Relaxed structures from a DFT study of the aqueous oxidation of the Si-Si bond of Si(SiH3)F2-SiH3 (a cluster model of silicon) by HO2⁻; 3 further explicit waters, multistep oxidation

They can include metastable forms and fragments. Learned potentials proposed many of the starting structures.

The reactants' complex (2 F, 13 H, 5 O and 3 Si atoms, charge -1, singlet), relaxed in B3LYP-D4 in a continuum of water:
23
pbc="F F F"
F -1.592 1.839 2.362
Si -0.341 0.919 1.797
F 0.633 1.005 3.123
Si -1.18 -1.263 1.686
Si 0.688 2.193 0.127
O 1.303 -1.505 -1.447
O 2.319 -0.819 -2.253
O -2.07 0.895 -0.461
O -0.914 -0.612 -2.4
O 1.7 -0.637 0.949
H -0.896 -1.92 0.39
H -2.654 -1.248 1.893
H -0.584 -2.087 2.774
H 0.742 1.495 -1.175
H 2.078 2.522 0.547
H -0.04 3.479 -0.055
H 2.787 -1.556 -2.678
H -2.964 0.564 -0.291
H -1.706 0.314 -1.18
H -0.033 -0.985 -2.023
H -1.432 -1.388 -2.657
H 1.577 -0.975 -0.011
H 2.578 -0.231 0.979

The products' complex (2 F, 13 H, 5 O and 3 Si atoms, charge -1, singlet), relaxed in B3LYP-D4 in a continuum of water:
23
pbc="F F F"
F -0.594 0.881 -0.975
Si -0.922 -0.265 0.28
F -1.289 -1.404 1.581
Si -3.129 -0.586 -0.45
Si 0.709 -2.821 0.15
O 2.554 -0.095 -1.585
O 0.306 -1.273 -0.277
O 1.55 2.556 -1.398
O 1.608 2.695 1.378
O -0.469 0.894 1.421
H -3.368 -2.026 -0.756
H -4.099 -0.218 0.622
H -3.516 0.185 -1.666
H 1.239 -2.896 1.532
H 1.778 -3.239 -0.789
H -0.443 -3.741 0.006
H 1.756 -0.484 -1.173
H 0.707 2.061 -1.384
H 1.696 2.739 -0.442
H 2.363 0.867 -1.574
H 1.275 3.524 1.753
H -0.553 0.573 2.331
H 0.842 2.072 1.413

An intermediate (2 F, 13 H, 5 O and 3 Si atoms, charge -1, singlet), relaxed in B3LYP-D4 in a continuum of water:
23
pbc="F F F"
F -2.423 1.409 0.099
Si -1.831 -0.13 0.254
F -3.401 -0.813 0.229
Si -1.141 -1.228 -1.707
Si -1.361 -0.92 2.417
O 0.933 -0.251 0.301
O -0.06 0.816 0.331
O 0.745 2.364 -1.64
O 2.645 0.411 -1.596
O 2.515 0.405 2.307
H -0.602 -2.581 -1.397
H -2.325 -1.447 -2.59
H -0.133 -0.492 -2.511
H -0.339 -0.135 3.155
H -2.608 -0.917 3.236
H -0.9 -2.335 2.352
H 0.17 1.433 -0.438
H 0.167 2.318 -2.417
H 1.504 1.76 -1.843
H 2.569 -0.23 -2.318
H 2.008 0.087 -0.884
H 1.896 0.146 1.556
H 1.97 0.329 3.104

An intermediate (2 F, 13 H, 5 O and 3 Si atoms, charge -1, singlet), relaxed in B3LYP-D4 in a continuum of water:
23
pbc="F F F"
F 0.652 -0.976 1.441
Si 0.251 -1.54 -0.088
F 0.109 -3.149 0.587
Si -2.036 -1.7 -0.679
Si 2.127 -2.175 -1.369
O 1.511 0.794 -0.787
O 0.206 0.138 -0.758
O -0.686 3.33 1.78
O -1.47 2.263 -0.595
O 1.519 1.686 1.784
H -2.845 -2.065 0.521
H -2.664 -0.49 -1.277
H -2.212 -2.808 -1.662
H 3.404 -1.985 -0.62
H 2.071 -3.624 -1.719
H 2.257 -1.435 -2.654
H 1.564 1.201 0.12
H -1.069 2.964 0.942
H -1.323 3.096 2.473
H -0.905 1.45 -0.66
H -2.38 1.939 -0.665
H 0.733 2.283 1.857
H 1.185 0.805 2.027

An intermediate (2 F, 13 H, 5 O and 3 Si atoms, charge -1, singlet), relaxed in B3LYP-D4 in a continuum of water:
23
pbc="F F F"
F 1.985 1.224 -1.918
Si 0.375 1.584 -1.931
F 0.452 3.041 -2.717
Si -0.649 0.147 -3.499
Si -0.479 1.983 0.247
O 0.053 -0.606 -0.607
O -0.973 0.098 0.142
O -1.584 -1.278 2.328
O 0.835 -2.105 3.221
O 2.099 -0.965 1.093
H 0.206 -1.043 -3.757
H -0.89 0.823 -4.805
H -1.964 -0.321 -2.987
H -1.916 2.127 0.657
H -0.202 3.511 0.204
H 0.502 1.692 1.338
H 0.803 -0.725 0.045
H -2.187 -1.985 2.051
H -1.366 -0.773 1.489
H 0.883 -3.073 3.191
H -0.088 -1.879 2.929
H 1.705 -1.388 1.9
H 2.396 -0.091 1.389
